Relaxed point defects in SrSi7P10 (P1)

Each is one defect in a periodic cell, named by the atoms that it adds and removes. Nearby atoms may have rearranged, and its site needn't be the most stable one. Unless it was free, the lattice is the bulk crystal's, which may come from another functional.

Si in place of one Sr atom (P30Si22Sr2, charge +3, atomic moments summing to 0.5 μB), loosely relaxed in r2SCAN:
54
Lattice="-2.7665 -5.0131 -7.5843 -7.4806 -2.8025 7.5973 -8.3048 7.8084 0.0024" pbc="T T T"
Si -5.67 -2.458 -6.26
P -4.724 -3.995 -4.862
Si -8.081 1.858 -4.743
Si -11.047 0.185 -4.25
P -10.191 2.266 -4.175
Si -4.867 0.187 -4.068
Si -8.008 -1.631 -3.707
P -7 0.372 -3.361
P -13.117 0.57 -3.375
Si -11.183 -3.056 -2.918
Si -4.993 -3.171 -2.811
P -10.018 -1.158 -2.756
P -3.92 -1.171 -2.579
Si -8.2 -4.91 -2.036
P -7.13 -2.846 -2.014
Si -10.108 3.025 -1.995
P -9.089 5.063 -1.953
P -5.991 3.132 -1.38
P -10.501 -4.499 -1.251
P -12.293 3.255 -1.341
Si -16.605 -0.335 -0.605
P -9.286 1.484 -0.647
P -15.37 1.551 -0.624
Sr -6.504 -0.163 -0.011
Sr -12.155 0.126 0.032
P -9.403 -1.429 0.576
P -3.399 -1.314 0.595
Si -6.141 4.164 0.63
Si -12.32 4.388 0.643
P -15.329 -1.654 0.71
Si -10.206 -3.451 0.797
P -8.306 4.529 1.187
P -6.213 -3.38 1.258
Si -9.297 2.508 1.293
P -12.355 -3.166 1.371
Si -15.583 2.44 1.45
P -5.148 2.502 1.768
P -11.456 2.724 1.905
P -9.434 -5.202 2.005
Si -9.377 -0.947 2.717
Si -3.17 -0.881 2.725
P -14.343 0.966 2.674
P -8.238 1.006 2.655
Si -6.285 -2.617 3.356
P -5.337 -0.592 3.411
P -11.453 -0.548 3.484
Si -11.387 3.623 3.942
Si -9.33 -4.292 4.079
P -8.312 -2.27 4.256
Si -14.541 1.761 4.78
P -13.518 3.811 4.825
Si -11.261 0.345 5.562
P -10.407 2.437 5.552
P -9.665 -0.855 6.781

Si in place of one Sr atom (P30Si22Sr2, charge +1, atomic moments summing to 0.5 μB), loosely relaxed in r2SCAN:
54
Lattice="-2.7665 -5.0131 -7.5843 -7.4806 -2.8025 7.5973 -8.3048 7.8084 0.0024" pbc="T T T"
Si -5.807 -2.518 -6.273
P -8.005 -2.449 -5.749
P -4.737 -4.009 -4.913
Si -8.071 1.883 -4.772
Si -11.041 0.18 -4.236
Si -4.858 0.159 -4.17
P -10.176 2.259 -4.143
Si -8.007 -1.556 -3.666
P -6.963 0.424 -3.377
P -13.113 0.537 -3.381
Si -11.093 -3.137 -2.881
Si -4.939 -3.138 -2.864
P -10.037 -1.164 -2.737
P -3.884 -1.149 -2.651
Si -8.063 -4.81 -1.978
P -7.02 -2.762 -2.029
Si -10.107 3.048 -1.983
P -9.102 5.099 -1.949
P -6.069 3.21 -1.372
P -12.296 3.266 -1.365
P -10.268 -4.597 -1.34
P -2.652 1.712 -0.753
P -15.307 1.528 -0.616
P -9.297 1.491 -0.64
Si -16.918 -0.209 -0.514
Sr -6.489 -0.156 0.027
Sr -12.207 0.072 0.055
P -9.429 -1.472 0.602
P -3.348 -1.334 0.577
Si -6.119 4.259 0.645
Si -12.309 4.386 0.639
Si -10.169 -3.545 0.703
P -15.352 -1.543 0.676
P -8.302 4.54 1.199
P -12.338 -3.271 1.277
P -6.187 -3.341 1.282
Si -9.288 2.507 1.302
Si -15.534 2.46 1.415
P -11.446 2.717 1.905
P -9.379 -5.24 1.978
P -8.227 0.989 2.644
Si -9.368 -0.966 2.734
Si -3.17 -0.902 2.717
P -14.352 1.003 2.712
Si -6.223 -2.605 3.403
P -11.467 -0.566 3.442
P -5.277 -0.572 3.472
Si -9.296 -4.29 4.027
Si -11.386 3.582 3.967
P -8.285 -2.283 4.253
Si -14.55 1.852 4.793
P -13.482 3.865 4.911
P -10.371 2.339 5.536
Si -11.369 0.292 5.575

One Sr vacancy (P60Si42Sr5, charge -2), relaxed in r2SCAN:
107
Lattice="-9.6015 5.0083 7.5946 -11.0712 2.7953 -7.5819 -5.3598 -10.6133 7.6" pbc="T T T"
P -13.021 3.779 -4.938
Si -8.032 1.855 -4.826
Si -11.009 0.184 -4.207
P -10.121 2.251 -4.114
Si -14.153 -1.48 -3.613
P -13.09 0.495 -3.368
P -6.904 0.482 -3.33
P -10.022 -1.15 -2.689
P -13.108 -2.717 -2.053
Si -16.254 3.035 -1.954
Si -10.049 3.022 -1.963
P -15.235 5.087 -2.039
P -12.228 3.255 -1.372
P -15.418 1.494 -0.629
P -9.215 1.506 -0.612
Sr -18.548 0.019 0.028
Sr -12.362 0.039 0.002
Sr -6.148 0.054 -0.004
P -15.594 -1.47 0.646
P -9.412 -1.442 0.637
P -3.277 -1.447 0.61
Si -16.331 -3.546 0.675
Si -10.165 -3.502 0.675
Si -18.437 4.348 0.684
Si -12.264 4.301 0.674
P -17.586 6.352 0.659
P -20.64 4.538 1.242
Si -13.362 -5.336 1.321
P -18.513 -3.306 1.252
P -12.346 -3.297 1.271
P -6.169 -3.316 1.259
Si -15.468 2.48 1.326
Si -9.274 2.49 1.341
P -14.445 4.505 1.264
P -15.518 -5.232 1.927
P -9.326 -5.185 1.924
P -17.618 2.637 1.928
P -11.419 2.644 1.946
P -12.238 -6.814 2.668
Si -3.141 -0.934 2.732
P -20.544 0.978 2.67
P -14.355 0.979 2.656
P -8.164 0.996 2.678
Si -15.517 -0.96 2.775
Si -9.337 -0.937 2.769
Si -18.497 -2.662 3.404
Si -12.314 -2.634 3.412
Si -6.126 -2.629 3.396
Si -14.431 5.167 3.414
P -17.607 -0.588 3.491
P -11.424 -0.572 3.489
P -5.229 -0.563 3.473
Si -21.658 -4.313 3.985
Si -15.452 -4.299 3.957
Si -9.271 -4.293 3.984
Si -17.574 3.52 3.99
Si -11.375 3.537 4.019
P -20.576 -2.34 4.245
P -8.207 -2.313 4.239
P -14.393 -2.32 4.26
Si -18.55 -5.961 4.71
Si -12.363 -5.927 4.722
Si -6.136 -5.945 4.728
Si -20.649 1.873 4.727
Si -14.459 1.867 4.718
Si -8.297 1.888 4.745
P -17.497 -3.981 4.906
P -11.314 -3.954 4.919
P -5.128 -3.95 4.899
P -13.434 3.849 4.923
P -14.415 -5.516 5.547
P -8.21 -5.526 5.534
P -16.516 2.283 5.543
Si -9.261 -7.572 5.641
Si -17.545 0.242 5.638
Si -11.354 0.254 5.628
P -10.347 2.291 5.584
Si -23.723 0.226 5.663
P -5.239 -7.385 6.213
P -11.432 -7.335 6.218
P -19.717 0.454 6.225
P -13.536 0.453 6.221
P -7.349 0.472 6.235
P -8.411 -9.114 6.919
P -22.743 -1.235 6.95
P -16.72 -1.307 6.958
P -10.53 -1.296 6.957
Sr -19.873 -2.803 7.632
Sr -13.668 -2.777 7.632
P -16.911 -4.24 8.216
P -10.71 -4.243 8.23
Si -11.451 -6.307 8.272
Si -13.589 1.509 8.267
Si -8.427 -8.151 8.885
P -13.626 -6.091 8.888
Si -16.777 -0.332 8.919
Si -10.545 -0.294 8.908
P -10.581 -7.986 9.499
P -12.706 -0.161 9.507
P -15.66 -1.821 10.252
Si -16.809 -3.774 10.358
Si -10.634 -3.754 10.366
Si -13.621 -5.44 11.048
P -18.902 -3.378 11.077
P -12.714 -3.376 11.094
P -15.702 -5.086 11.869
P -12.597 -6.753 12.549
